Relaxed surfaces of CoMn2AuO6 (C2/m)

Miller indices refer to the conventional cell with roughly a = 4.9 Å, b = 8.6 Å, c = 6.2 Å, beta = 105.3°. A slab's termination, or an adsorbate's site, needn't be the most stable one. Unless it was free, the lattice is the bulk crystal's, which may come from another functional.

A (13-3) slab (10 Au, 10 Co, 20 Mn and 60 O atoms), relaxed in r2SCAN+U:
100
Lattice="8.5706 0 0 3.0217 17.7711 0 0 0 21.296" pbc="T T F"
O 1.474 1.21 7.23
O 4.261 1.173 7.186
O 7.173 1.263 7.182
O 4.429 7.683 7.212
Mn 2.999 8.809 7.207
O 4.399 10.148 7.183
O 7.269 10.093 7.233
O 10.057 10.059 7.187
Mn 8.798 17.693 7.228
O 10.218 16.567 7.259
Co 5.779 8.846 7.396
Co 11.586 17.738 7.405
O 1.488 7.589 7.468
O 7.242 7.63 7.452
Mn 8.667 8.857 7.498
O 4.463 16.525 7.464
O 7.283 16.475 7.464
Mn 5.9 17.743 7.497
O 5.725 3.083 8.834
O 8.589 3.084 8.837
O 2.955 11.963 8.84
O 5.818 11.967 8.84
Mn 7.16 1.85 8.935
O 2.841 3.08 8.866
Au 7.226 6.262 8.879
Mn 4.394 10.724 8.938
O 8.643 11.966 8.867
Au 4.445 15.144 8.883
Mn 1.426 1.831 8.983
Co 4.285 1.832 9.004
Au 1.463 6.354 9.013
Mn 7.225 10.717 8.986
Co 10.086 10.715 9.006
Au 7.258 15.227 9.004
O 2.866 0.566 9.22
O 5.727 0.606 9.237
O 8.57 0.593 9.195
O 8.665 9.45 9.223
O 2.955 9.485 9.237
O 5.799 9.484 9.218
O 7.157 4.924 10.411
O 4.385 13.808 10.416
O 1.434 4.934 10.454
O 4.291 4.908 10.457
O 7.23 13.817 10.46
O 10.091 13.791 10.464
Mn 5.678 3.668 10.63
Co 8.579 3.664 10.646
Au 2.908 8.107 10.649
Mn 2.907 12.549 10.633
Co 5.807 12.547 10.649
Au 8.704 16.993 10.65
Mn 2.907 3.663 10.663
Mn 8.707 12.546 10.663
O 4.295 2.423 10.832
O 7.153 2.395 10.835
O 4.382 11.278 10.838
O 10.094 11.305 10.835
O 1.429 2.405 10.88
O 7.229 11.288 10.883
O 2.859 6.727 12.056
O 8.587 6.729 12.077
O 5.721 6.763 12.069
O 2.949 15.647 12.077
O 5.814 15.62 12.104
O 8.657 15.608 12.06
Au 7.126 0.986 12.293
Co 4.299 5.499 12.286
Mn 7.161 5.496 12.307
Au 4.359 9.863 12.283
Mn 4.39 14.381 12.314
Co 10.1 14.381 12.292
Au 1.371 1.069 12.415
O 5.741 4.249 12.426
Mn 1.422 5.489 12.356
Au 7.163 9.951 12.416
O 2.973 13.131 12.43
Mn 7.226 14.363 12.362
O 8.568 4.246 12.454
O 2.86 4.251 12.455
O 5.797 13.127 12.458
O 8.66 13.13 12.459
Mn 5.718 7.356 13.793
O 4.33 8.624 13.825
O 7.142 8.582 13.844
Mn 2.937 16.241 13.799
O 4.373 17.461 13.836
O 10.122 17.51 13.833
Co 8.606 7.365 13.898
Co 5.822 16.246 13.894
O 1.415 6.065 14.111
O 7.116 6.118 14.06
O 4.33 6.154 14.106
Mn 2.817 7.405 14.089
O 9.956 8.528 14.075
O 7.214 14.949 14.115
O 4.34 15.003 14.066
O 10.124 15.04 14.109
Mn 8.609 16.292 14.075
O 7.189 17.419 14.055

A (13-3) slab (10 Au, 10 Co, 20 Mn and 60 O atoms), relaxed in r2SCAN+U:
100
Lattice="8.5706 0 0 3.0217 17.7711 0 0 0 21.296" pbc="T T F"
O 4.384 7.684 7.026
O 10.176 16.573 7.029
Mn 5.732 0.011 7.165
O 1.467 1.182 7.216
O 4.236 1.22 7.186
O 7.09 1.349 7.179
Mn 2.961 8.893 7.163
O 7.267 10.064 7.213
O 10.037 10.102 7.182
O 4.319 10.231 7.176
O 7.35 7.561 7.447
Co 5.752 8.732 7.377
O 4.572 16.45 7.45
Co 11.544 17.62 7.38
O 1.521 7.623 7.48
Mn 8.68 8.859 7.499
O 7.313 16.512 7.48
Mn 5.902 17.748 7.502
O 8.578 3.084 8.837
O 5.807 11.966 8.834
Mn 7.146 1.849 8.934
O 2.832 3.076 8.858
O 5.712 3.094 8.856
Au 7.3 6.213 8.883
Mn 4.375 10.732 8.931
O 2.941 11.976 8.851
O 8.633 11.958 8.854
Au 4.526 15.099 8.882
Mn 1.404 1.823 8.973
Co 4.275 1.84 9.015
Au 1.501 6.369 9.017
Mn 7.204 10.705 8.969
Co 10.075 10.723 9.011
Au 7.296 15.255 9.013
O 2.858 0.567 9.22
O 5.714 0.605 9.239
O 8.546 0.603 9.232
O 8.658 9.45 9.216
O 2.943 9.487 9.236
O 5.775 9.486 9.228
O 1.44 4.94 10.448
O 7.162 4.919 10.433
O 4.391 13.801 10.43
O 7.24 13.823 10.443
O 4.298 4.91 10.46
O 10.098 13.792 10.456
Mn 5.679 3.665 10.646
Co 8.578 3.665 10.649
Au 2.908 8.107 10.648
Mn 2.909 12.547 10.642
Co 5.808 12.548 10.645
Mn 8.706 12.549 10.648
Au 8.703 16.992 10.647
Mn 2.906 3.666 10.653
O 4.288 2.421 10.84
O 4.376 11.273 10.847
O 10.088 11.304 10.835
O 1.424 2.412 10.866
O 7.146 2.391 10.851
O 7.224 11.295 10.862
O 2.871 6.726 12.059
O 8.611 6.728 12.067
O 5.728 6.764 12.079
O 2.958 15.646 12.076
O 5.84 15.61 12.067
O 8.671 15.609 12.056
Au 7.091 0.957 12.279
Co 4.311 5.491 12.285
Mn 7.182 5.509 12.326
Au 4.314 9.845 12.279
Mn 4.411 14.39 12.323
Co 10.111 14.373 12.281
Au 1.288 1.114 12.414
O 2.874 4.237 12.444
O 5.753 4.255 12.441
Mn 1.44 5.482 12.365
Au 7.086 10 12.412
O 2.983 13.137 12.438
O 8.674 13.119 12.439
Mn 7.241 14.364 12.361
O 8.578 4.247 12.461
O 5.808 13.129 12.458
Mn 5.705 7.355 13.796
O 4.294 8.591 13.815
O 7.036 8.652 13.848
Mn 2.935 16.237 13.793
O 4.266 17.533 13.845
O 10.095 17.473 13.813
Co 8.634 7.481 13.919
Co 5.864 16.359 13.918
O 1.497 5.981 14.12
O 4.349 6.111 14.113
O 7.119 6.149 14.082
Mn 2.854 7.32 14.133
O 7.297 14.863 14.117
O 4.346 15.03 14.08
O 10.149 14.993 14.11
Mn 8.654 16.202 14.131
O 10.001 8.528 14.274
O 7.229 17.409 14.273

A (13-3) slab with H2O added as an adsorbate (10 Au, 10 Co, 2 H, 20 Mn and 61 O atoms), relaxed in r2SCAN+U with the first 40 atoms held:
103
Lattice="8.5706 0 0 3.0217 17.7711 0 0 0 21.296" pbc="T T F"
O 4.255 1.163 5.943
O 7.19 1.24 5.939
O 4.408 7.663 5.877
O 4.41 10.127 5.942
O 10.046 10.051 5.946
O 10.21 16.546 5.871
O 1.46 1.175 6.012
Mn 2.992 8.81 5.963
O 7.252 10.061 6.014
Mn 8.793 17.693 5.959
O 7.27 7.583 6.121
Co 5.789 8.795 6.096
O 4.501 16.467 6.118
Co 3.019 17.679 6.092
O 1.495 7.586 6.23
O 7.295 16.469 6.227
Mn 8.671 8.843 6.262
Mn 5.901 17.726 6.258
O 2.843 3.054 7.632
O 5.726 3.066 7.586
O 8.602 3.069 7.594
Au 7.233 6.231 7.577
O 8.634 11.942 7.635
O 2.946 11.954 7.59
O 5.822 11.957 7.597
Au 4.457 15.12 7.579
Mn 7.183 1.825 7.702
Mn 4.403 10.713 7.705
Mn 1.415 1.799 7.773
Co 4.29 1.818 7.766
Au 1.474 6.345 7.77
Mn 7.206 10.687 7.776
Co 10.081 10.706 7.77
Au 7.268 15.227 7.766
O 2.872 0.536 7.983
O 5.736 0.588 7.979
O 8.664 9.424 7.986
O 2.956 9.476 7.982
O 8.561 0.623 8.068
O 5.781 9.512 8.071
O 7.163 4.924 9.134
O 4.386 13.81 9.144
O 1.444 4.931 9.201
O 4.298 4.92 9.191
O 7.235 13.804 9.214
O 10.083 13.794 9.21
Mn 2.908 3.681 9.406
Mn 5.692 3.681 9.368
Co 8.584 3.667 9.398
Au 2.906 8.115 9.402
Co 5.806 12.545 9.402
Mn 8.705 12.54 9.423
Mn 2.903 12.556 9.373
Au 8.701 16.995 9.411
O 4.308 2.433 9.6
O 7.165 2.402 9.607
O 4.37 11.288 9.594
O 10.099 11.302 9.592
O 1.428 2.415 9.684
O 7.228 11.286 9.663
O 8.602 6.711 10.728
O 2.859 6.748 10.817
O 5.73 6.798 10.813
O 5.83 15.588 10.782
O 8.65 15.609 10.824
O 2.958 15.666 10.833
Au 7.199 0.977 11.047
Co 4.309 5.522 11.02
Mn 7.183 5.533 11.025
Au 4.343 9.873 11.033
Mn 4.408 14.394 11.031
Co 10.102 14.382 11.032
Mn 1.412 5.516 11.092
Mn 7.215 14.373 11.101
H 3.9 1.878 11.236
O 2.872 4.286 11.191
O 5.751 4.277 11.158
O 8.567 4.266 11.202
Au 7.154 9.98 11.221
O 2.976 13.147 11.166
O 5.79 13.129 11.207
O 8.668 13.135 11.213
Au 1.332 1.14 11.324
O 3.354 1.655 12.014
H 3.762 0.83 12.468
Mn 5.718 7.377 12.54
O 4.324 8.634 12.577
Mn 2.95 16.225 12.56
O 10.144 17.492 12.592
Co 8.599 7.425 12.71
O 7.117 8.635 12.686
O 4.341 6.166 12.846
O 7.136 6.155 12.785
Mn 2.827 7.41 12.844
O 4.355 14.987 12.81
Co 5.82 16.223 12.775
O 4.337 17.474 12.751
O 1.406 6.092 12.856
O 9.978 8.556 12.933
O 7.222 14.923 12.884
O 10.146 15.013 12.864
Mn 8.655 16.238 12.872
O 7.203 17.358 13.108

A (13-3) slab with H2O added as an adsorbate (10 Au, 10 Co, 2 H, 20 Mn and 61 O atoms), relaxed in r2SCAN+U with the first 40 atoms held:
103
Lattice="8.5706 0 0 3.0217 17.7711 0 0 0 21.296" pbc="T T F"
O 4.255 1.163 5.943
O 7.19 1.24 5.939
O 4.408 7.663 5.877
O 4.41 10.127 5.942
O 10.046 10.051 5.946
O 10.21 16.546 5.871
O 1.46 1.175 6.012
Mn 2.992 8.81 5.963
O 7.252 10.061 6.014
Mn 8.793 17.693 5.959
O 7.27 7.583 6.121
Co 5.789 8.795 6.096
O 4.501 16.467 6.118
Co 3.019 17.679 6.092
O 1.495 7.586 6.23
O 7.295 16.469 6.227
Mn 8.671 8.843 6.262
Mn 5.901 17.726 6.258
O 2.843 3.054 7.632
O 5.726 3.066 7.586
O 8.602 3.069 7.594
Au 7.233 6.231 7.577
O 8.634 11.942 7.635
O 2.946 11.954 7.59
O 5.822 11.957 7.597
Au 4.457 15.12 7.579
Mn 7.183 1.825 7.702
Mn 4.403 10.713 7.705
Mn 1.415 1.799 7.773
Co 4.29 1.818 7.766
Au 1.474 6.345 7.77
Mn 7.206 10.687 7.776
Co 10.081 10.706 7.77
Au 7.268 15.227 7.766
O 2.872 0.536 7.983
O 5.736 0.588 7.979
O 8.664 9.424 7.986
O 2.956 9.476 7.982
O 8.561 0.623 8.068
O 5.781 9.512 8.071
O 7.161 4.918 9.133
O 4.379 13.815 9.14
O 1.446 4.921 9.203
O 4.291 4.904 9.205
O 7.236 13.811 9.204
O 10.084 13.801 9.205
Mn 2.914 3.652 9.422
Mn 5.682 3.664 9.374
Co 8.583 3.658 9.398
Au 2.907 8.107 9.4
Mn 8.708 12.547 9.423
Mn 2.901 12.564 9.376
Co 5.801 12.553 9.4
Au 8.702 16.987 9.395
O 4.305 2.414 9.592
O 7.151 2.395 9.592
O 4.369 11.292 9.594
O 10.097 11.307 9.594
O 1.433 2.399 9.658
O 7.225 11.293 9.662
O 8.605 6.7 10.726
O 5.824 15.592 10.733
O 2.859 6.733 10.813
O 5.723 6.787 10.809
O 8.646 15.623 10.817
O 2.952 15.693 10.873
Au 7.128 0.95 11.009
Co 4.306 5.504 11.027
Mn 7.181 5.523 11.02
Au 4.342 9.872 11.028
Mn 4.391 14.426 11.035
Co 10.097 14.4 11.037
Mn 1.412 5.498 11.092
Mn 7.2 14.384 11.092
Au 1.36 1.069 11.197
O 2.87 4.258 11.209
O 5.753 4.269 11.164
O 8.564 4.254 11.202
Au 7.151 9.981 11.215
O 5.782 13.143 11.2
O 8.66 13.147 11.207
O 2.971 13.163 11.168
Mn 5.716 7.371 12.532
O 4.322 8.629 12.568
Mn 2.932 16.221 12.643
O 10.108 17.5 12.56
Co 8.598 7.419 12.699
O 7.115 8.63 12.675
Co 5.829 16.304 12.695
O 4.361 17.52 12.681
O 7.134 6.152 12.782
Mn 2.825 7.403 12.833
O 4.379 15.008 12.812
Mn 8.619 16.279 12.84
O 1.405 6.086 12.856
O 4.341 6.163 12.852
O 9.977 8.55 12.928
O 7.197 14.967 12.86
O 10.114 15.006 12.855
O 7.203 17.431 12.957
O 2.95 16.493 14.715
H 3.562 17.232 14.845
H 3.352 15.712 15.117

A (13-3) slab with NH3 added as an adsorbate (10 Au, 10 Co, 3 H, 20 Mn, 1 N and 60 O atoms), relaxed in r2SCAN+U with the first 40 atoms held:
104
Lattice="8.5706 0 0 3.0217 17.7711 0 0 0 21.296" pbc="T T F"
O 4.255 1.163 5.943
O 7.19 1.24 5.939
O 4.408 7.663 5.877
O 4.41 10.127 5.942
O 10.046 10.051 5.946
O 10.21 16.546 5.871
O 1.46 1.175 6.012
Mn 2.992 8.81 5.963
O 7.252 10.061 6.014
Mn 8.793 17.693 5.959
O 7.27 7.583 6.121
Co 5.789 8.795 6.096
O 4.501 16.467 6.118
Co 3.019 17.679 6.092
O 1.495 7.586 6.23
O 7.295 16.469 6.227
Mn 8.671 8.843 6.262
Mn 5.901 17.726 6.258
O 2.843 3.054 7.632
O 5.726 3.066 7.586
O 8.602 3.069 7.594
Au 7.233 6.231 7.577
O 8.634 11.942 7.635
O 2.946 11.954 7.59
O 5.822 11.957 7.597
Au 4.457 15.12 7.579
Mn 7.183 1.825 7.702
Mn 4.403 10.713 7.705
Mn 1.415 1.799 7.773
Co 4.29 1.818 7.766
Au 1.474 6.345 7.77
Mn 7.206 10.687 7.776
Co 10.081 10.706 7.77
Au 7.268 15.227 7.766
O 2.872 0.536 7.983
O 5.736 0.588 7.979
O 8.664 9.424 7.986
O 2.956 9.476 7.982
O 8.561 0.623 8.068
O 5.781 9.512 8.071
O 7.165 4.925 9.142
O 4.385 13.812 9.138
O 1.442 4.921 9.216
O 4.288 4.912 9.208
O 7.237 13.813 9.206
O 10.089 13.806 9.193
Mn 2.912 3.655 9.42
Mn 5.681 3.671 9.369
Co 8.584 3.659 9.4
Au 2.9 8.116 9.421
Mn 2.916 12.571 9.369
Co 5.807 12.553 9.404
Mn 8.702 12.568 9.404
Au 8.702 17.004 9.403
O 4.307 2.418 9.589
O 7.147 2.404 9.592
O 4.392 11.288 9.613
O 10.103 11.322 9.589
O 1.436 2.401 9.662
O 7.22 11.299 9.699
O 5.823 15.596 10.731
O 2.85 6.733 10.84
O 8.607 6.711 10.795
O 5.732 6.788 10.836
O 8.65 15.631 10.816
O 2.951 15.684 10.814
Au 7.113 0.998 11.039
Co 4.306 5.5 11.03
Mn 7.184 5.514 11.028
Mn 4.403 14.421 11.03
Co 10.101 14.414 11.023
Mn 1.417 5.489 11.102
Au 4.425 9.868 11.062
Mn 7.2 14.409 11.095
Au 1.365 1.096 11.219
O 8.564 4.247 11.204
O 2.876 4.254 11.211
O 5.753 4.267 11.161
H 9.665 10.675 11.199
O 2.969 13.162 11.164
O 5.79 13.151 11.21
O 8.667 13.168 11.205
Au 7.123 10.038 11.358
N 9.079 10.572 12.032
H 8.993 11.495 12.448
Mn 2.94 16.271 12.541
Mn 5.715 7.335 12.567
O 4.34 8.609 12.605
O 10.117 17.524 12.584
H 9.457 9.824 12.657
Co 5.821 16.313 12.72
O 4.34 17.523 12.688
O 7.124 6.104 12.811
Co 8.593 7.329 12.815
O 7.105 8.598 12.787
O 4.356 15.043 12.789
O 10.134 15.052 12.848
Mn 8.62 16.301 12.846
O 1.423 6.023 12.892
O 4.356 6.123 12.868
Mn 2.848 7.34 12.896
O 7.201 14.976 12.861
O 7.199 17.444 12.946
O 9.975 8.432 13.237

A (13-3) slab with NH3 added as an adsorbate (10 Au, 10 Co, 3 H, 20 Mn, 1 N and 60 O atoms, net moment 0.2 μB), relaxed in r2SCAN+U with the first 40 atoms held:
104
Lattice="8.5706 0 0 3.0217 17.7711 0 0 0 21.296" pbc="T T F"
O 4.255 1.163 5.943
O 7.19 1.24 5.939
O 4.408 7.663 5.877
O 4.41 10.127 5.942
O 10.046 10.051 5.946
O 10.21 16.546 5.871
O 1.46 1.175 6.012
Mn 2.992 8.81 5.963
O 7.252 10.061 6.014
Mn 8.793 17.693 5.959
O 7.27 7.583 6.121
Co 5.789 8.795 6.096
O 4.501 16.467 6.118
Co 3.019 17.679 6.092
O 1.495 7.586 6.23
O 7.295 16.469 6.227
Mn 8.671 8.843 6.262
Mn 5.901 17.726 6.258
O 2.843 3.054 7.632
O 5.726 3.066 7.586
O 8.602 3.069 7.594
Au 7.233 6.231 7.577
O 8.634 11.942 7.635
O 2.946 11.954 7.59
O 5.822 11.957 7.597
Au 4.457 15.12 7.579
Mn 7.183 1.825 7.702
Mn 4.403 10.713 7.705
Mn 1.415 1.799 7.773
Co 4.29 1.818 7.766
Au 1.474 6.345 7.77
Mn 7.206 10.687 7.776
Co 10.081 10.706 7.77
Au 7.268 15.227 7.766
O 2.872 0.536 7.983
O 5.736 0.588 7.979
O 8.664 9.424 7.986
O 2.956 9.476 7.982
O 8.561 0.623 8.068
O 5.781 9.512 8.071
O 7.161 4.917 9.134
O 4.382 13.81 9.133
O 1.446 4.918 9.202
O 4.289 4.907 9.205
O 7.23 13.806 9.205
O 10.073 13.805 9.203
Mn 2.913 3.656 9.421
Mn 5.68 3.67 9.37
Co 8.583 3.661 9.395
Au 2.958 8.119 9.415
Co 5.798 12.541 9.404
Mn 8.699 12.541 9.421
Mn 2.893 12.565 9.362
Au 8.699 17.003 9.4
O 4.305 2.414 9.588
O 7.149 2.401 9.589
O 4.33 11.288 9.615
O 10.096 11.313 9.599
O 1.434 2.4 9.659
O 7.227 11.288 9.662
O 8.6 6.696 10.731
O 5.828 15.612 10.717
O 2.871 6.733 10.817
O 5.716 6.783 10.806
O 8.647 15.632 10.814
O 2.941 15.698 10.804
Au 7.115 0.994 11.032
Co 4.305 5.499 11.029
Mn 7.179 5.517 11.012
Co 10.091 14.411 11.025
Mn 4.4 14.452 10.998
Mn 1.41 5.496 11.084
Au 4.166 9.885 11.098
Mn 7.213 14.41 11.085
Au 1.359 1.101 11.218
O 2.868 4.254 11.207
O 5.753 4.261 11.16
O 8.564 4.25 11.197
Au 7.196 9.938 11.18
O 2.971 13.183 11.167
O 5.785 13.168 11.203
O 8.659 13.165 11.214
Mn 5.711 7.352 12.525
H 5.177 11.953 12.52
Mn 2.936 16.275 12.534
O 4.264 8.588 12.604
O 10.117 17.527 12.581
Co 8.589 7.398 12.714
O 7.106 8.612 12.666
N 4.397 11.323 12.716
H 3.542 11.876 12.727
Co 5.822 16.318 12.705
O 4.336 17.524 12.683
O 7.116 6.138 12.779
O 4.355 15.042 12.772
O 1.383 6.047 12.86
O 4.347 6.131 12.858
Mn 2.804 7.344 12.875
O 7.195 14.982 12.855
O 10.134 15.058 12.851
Mn 8.618 16.304 12.85
O 7.196 17.448 12.942
O 9.975 8.515 12.985
H 4.528 10.78 13.56

A (13-3) slab with NH3 added as an adsorbate (10 Au, 10 Co, 3 H, 20 Mn, 1 N and 60 O atoms, net moment 1.9 μB), relaxed in r2SCAN+U with the first 40 atoms held:
104
Lattice="8.5706 0 0 3.0217 17.7711 0 0 0 21.296" pbc="T T F"
O 4.255 1.163 5.943
O 7.19 1.24 5.939
O 4.408 7.663 5.877
O 4.41 10.127 5.942
O 10.046 10.051 5.946
O 10.21 16.546 5.871
O 1.46 1.175 6.012
Mn 2.992 8.81 5.963
O 7.252 10.061 6.014
Mn 8.793 17.693 5.959
O 7.27 7.583 6.121
Co 5.789 8.795 6.096
O 4.501 16.467 6.118
Co 3.019 17.679 6.092
O 1.495 7.586 6.23
O 7.295 16.469 6.227
Mn 8.671 8.843 6.262
Mn 5.901 17.726 6.258
O 2.843 3.054 7.632
O 5.726 3.066 7.586
O 8.602 3.069 7.594
Au 7.233 6.231 7.577
O 8.634 11.942 7.635
O 2.946 11.954 7.59
O 5.822 11.957 7.597
Au 4.457 15.12 7.579
Mn 7.183 1.825 7.702
Mn 4.403 10.713 7.705
Mn 1.415 1.799 7.773
Co 4.29 1.818 7.766
Au 1.474 6.345 7.77
Mn 7.206 10.687 7.776
Co 10.081 10.706 7.77
Au 7.268 15.227 7.766
O 2.872 0.536 7.983
O 5.736 0.588 7.979
O 8.664 9.424 7.986
O 2.956 9.476 7.982
O 8.561 0.623 8.068
O 5.781 9.512 8.071
O 7.164 4.931 9.147
O 4.39 13.815 9.14
O 1.436 4.924 9.22
O 4.286 4.912 9.202
O 7.241 13.813 9.209
O 10.088 13.811 9.195
Mn 2.909 3.652 9.416
Mn 5.68 3.67 9.367
Co 8.581 3.662 9.404
Au 2.91 8.094 9.399
Mn 2.918 12.577 9.37
Co 5.808 12.558 9.407
Mn 8.707 12.574 9.408
Au 8.701 17.003 9.404
O 4.306 2.418 9.587
O 7.146 2.407 9.594
O 4.385 11.298 9.619
O 10.109 11.325 9.581
O 1.434 2.402 9.661
O 7.222 11.295 9.699
O 5.827 15.599 10.734
O 2.853 6.727 10.825
O 8.602 6.707 10.833
O 5.719 6.789 10.827
O 8.652 15.633 10.82
O 2.954 15.686 10.818
Au 7.113 1 11.045
Co 4.298 5.492 11.022
Mn 7.175 5.511 11.05
Mn 4.406 14.425 11.033
Co 10.105 14.414 11.029
Mn 1.424 5.484 11.122
Au 4.374 9.913 11.093
H 9.483 10.516 11.054
Mn 7.206 14.414 11.098
Au 1.368 1.098 11.222
O 2.876 4.244 11.206
O 8.56 4.247 11.216
O 5.743 4.262 11.158
O 2.974 13.164 11.164
O 5.792 13.153 11.208
O 8.672 13.168 11.207
Au 7.067 10.015 11.298
N 8.962 10.403 11.93
H 8.865 11.369 12.258
Mn 2.943 16.275 12.545
Mn 5.685 7.331 12.553
O 4.306 8.618 12.607
O 10.122 17.526 12.592
O 7.027 8.629 12.71
Co 5.825 16.313 12.722
O 4.345 17.523 12.69
O 7.039 6.08 12.826
Co 8.569 7.329 12.817
O 4.361 15.044 12.791
O 10.138 15.053 12.848
O 1.502 6.006 12.898
O 4.325 6.114 12.859
Mn 2.863 7.334 12.888
H 9.745 9.354 12.894
O 7.201 14.978 12.863
Mn 8.625 16.305 12.854
O 7.199 17.445 12.947
O 10.015 8.5 13.36

A (13-3) slab with NH3 added as an adsorbate (10 Au, 10 Co, 3 H, 20 Mn, 1 N and 60 O atoms), relaxed in r2SCAN+U with the first 40 atoms held:
104
Lattice="8.5706 0 0 3.0217 17.7711 0 0 0 21.296" pbc="T T F"
O 4.255 1.163 5.943
O 7.19 1.24 5.939
O 4.408 7.663 5.877
O 4.41 10.127 5.942
O 10.046 10.051 5.946
O 10.21 16.546 5.871
O 1.46 1.175 6.012
Mn 2.992 8.81 5.963
O 7.252 10.061 6.014
Mn 8.793 17.693 5.959
O 7.27 7.583 6.121
Co 5.789 8.795 6.096
O 4.501 16.467 6.118
Co 3.019 17.679 6.092
O 1.495 7.586 6.23
O 7.295 16.469 6.227
Mn 8.671 8.843 6.262
Mn 5.901 17.726 6.258
O 2.843 3.054 7.632
O 5.726 3.066 7.586
O 8.602 3.069 7.594
Au 7.233 6.231 7.577
O 8.634 11.942 7.635
O 2.946 11.954 7.59
O 5.822 11.957 7.597
Au 4.457 15.12 7.579
Mn 7.183 1.825 7.702
Mn 4.403 10.713 7.705
Mn 1.415 1.799 7.773
Co 4.29 1.818 7.766
Au 1.474 6.345 7.77
Mn 7.206 10.687 7.776
Co 10.081 10.706 7.77
Au 7.268 15.227 7.766
O 2.872 0.536 7.983
O 5.736 0.588 7.979
O 8.664 9.424 7.986
O 2.956 9.476 7.982
O 8.561 0.623 8.068
O 5.781 9.512 8.071
O 7.158 4.926 9.138
O 4.381 13.806 9.136
O 1.444 4.922 9.2
O 4.294 4.913 9.205
O 7.236 13.807 9.205
O 10.083 13.791 9.207
Mn 2.918 3.659 9.421
Mn 5.681 3.677 9.374
Co 8.579 3.665 9.397
Au 2.909 8.102 9.395
Co 5.803 12.545 9.401
Mn 8.705 12.539 9.424
Mn 2.903 12.551 9.378
Au 8.704 16.992 9.397
O 4.306 2.419 9.59
O 7.148 2.404 9.591
O 4.372 11.281 9.598
O 10.095 11.301 9.596
O 1.434 2.405 9.659
O 7.225 11.287 9.659
O 8.604 6.704 10.727
O 5.825 15.588 10.727
O 2.856 6.731 10.809
O 8.65 15.621 10.813
O 2.944 15.674 10.81
O 5.731 6.804 10.877
Au 7.117 0.986 11.026
Co 4.308 5.513 11.039
Mn 7.163 5.545 11.034
Au 4.354 9.836 11.021
Mn 4.402 14.411 11.021
Co 10.097 14.392 11.029
Mn 1.405 5.49 11.085
Mn 7.204 14.386 11.092
Au 1.355 1.096 11.214
O 2.868 4.256 11.204
O 5.75 4.275 11.169
O 8.56 4.255 11.196
Au 7.157 9.947 11.19
O 5.785 13.142 11.204
O 8.661 13.146 11.212
O 2.974 13.157 11.167
Mn 2.938 16.259 12.532
O 4.31 8.617 12.581
O 10.114 17.517 12.569
Mn 5.721 7.336 12.674
Co 8.609 7.418 12.683
O 7.15 8.629 12.672
Co 5.82 16.308 12.7
O 4.337 17.519 12.677
O 7.165 6.12 12.812
Mn 2.821 7.388 12.809
O 4.356 15.04 12.784
Mn 8.617 16.292 12.832
O 1.405 6.078 12.852
O 4.315 6.119 12.861
O 7.197 14.975 12.857
O 10.132 15.051 12.854
O 7.198 17.44 12.933
O 9.985 8.546 12.955
N 5.727 7.575 14.743
H 5.154 8.373 14.998
H 6.668 7.748 15.078
H 5.363 6.734 15.175

A (13-3) slab with NH3 added as an adsorbate (10 Au, 10 Co, 3 H, 20 Mn, 1 N and 60 O atoms, net moment 0.3 μB), relaxed in r2SCAN+U with the first 40 atoms held:
104
Lattice="8.5706 0 0 3.0217 17.7711 0 0 0 21.296" pbc="T T F"
O 4.255 1.163 5.943
O 7.19 1.24 5.939
O 4.408 7.663 5.877
O 4.41 10.127 5.942
O 10.046 10.051 5.946
O 10.21 16.546 5.871
O 1.46 1.175 6.012
Mn 2.992 8.81 5.963
O 7.252 10.061 6.014
Mn 8.793 17.693 5.959
O 7.27 7.583 6.121
Co 5.789 8.795 6.096
O 4.501 16.467 6.118
Co 3.019 17.679 6.092
O 1.495 7.586 6.23
O 7.295 16.469 6.227
Mn 8.671 8.843 6.262
Mn 5.901 17.726 6.258
O 2.843 3.054 7.632
O 5.726 3.066 7.586
O 8.602 3.069 7.594
Au 7.233 6.231 7.577
O 8.634 11.942 7.635
O 2.946 11.954 7.59
O 5.822 11.957 7.597
Au 4.457 15.12 7.579
Mn 7.183 1.825 7.702
Mn 4.403 10.713 7.705
Mn 1.415 1.799 7.773
Co 4.29 1.818 7.766
Au 1.474 6.345 7.77
Mn 7.206 10.687 7.776
Co 10.081 10.706 7.77
Au 7.268 15.227 7.766
O 2.872 0.536 7.983
O 5.736 0.588 7.979
O 8.664 9.424 7.986
O 2.956 9.476 7.982
O 8.561 0.623 8.068
O 5.781 9.512 8.071
O 7.164 4.914 9.14
O 4.383 13.817 9.137
O 1.452 4.918 9.22
O 4.286 4.91 9.216
O 7.239 13.815 9.207
O 10.082 13.804 9.207
Mn 2.915 3.645 9.419
Mn 5.681 3.662 9.365
Co 8.586 3.651 9.398
Au 2.893 8.154 9.447
Mn 8.708 12.546 9.42
Mn 2.903 12.561 9.373
Co 5.804 12.556 9.399
Au 8.704 16.99 9.397
O 4.308 2.414 9.592
O 7.147 2.403 9.594
O 4.369 11.31 9.601
O 10.098 11.311 9.596
O 1.439 2.397 9.662
O 7.229 11.301 9.659
O 8.612 6.676 10.719
O 5.828 15.595 10.735
O 5.732 6.775 10.798
O 8.652 15.626 10.82
O 2.946 15.683 10.816
O 2.855 6.781 10.913
Au 7.112 0.988 11.04
Co 4.317 5.499 11.036
Mn 7.18 5.507 11.008
Mn 4.403 14.418 11.023
Co 10.098 14.398 11.03
Mn 1.411 5.469 11.091
Au 4.318 9.922 11.066
Mn 7.206 14.389 11.095
Au 1.368 1.086 11.219
O 8.568 4.241 11.21
O 2.878 4.261 11.219
O 5.75 4.267 11.166
Au 7.19 9.988 11.197
O 5.785 13.149 11.204
O 2.974 13.166 11.167
O 8.663 13.152 11.212
Mn 5.735 7.382 12.51
Mn 2.939 16.261 12.54
Co 8.605 7.414 12.637
O 4.295 8.596 12.569
O 10.114 17.52 12.586
O 1.459 8.535 12.72
O 7.138 8.625 12.656
Co 5.822 16.306 12.71
O 4.343 17.518 12.689
O 7.147 6.164 12.784
Mn 2.838 7.362 12.76
O 4.356 15.04 12.79
Mn 8.619 16.292 12.838
O 1.426 6.086 12.871
O 4.359 6.148 12.856
O 7.2 14.974 12.863
O 10.135 15.052 12.859
O 7.199 17.438 12.954
N 2.912 7.555 14.792
H 3.124 8.519 15.027
H 3.614 6.932 15.177
H 2.01 7.313 15.186
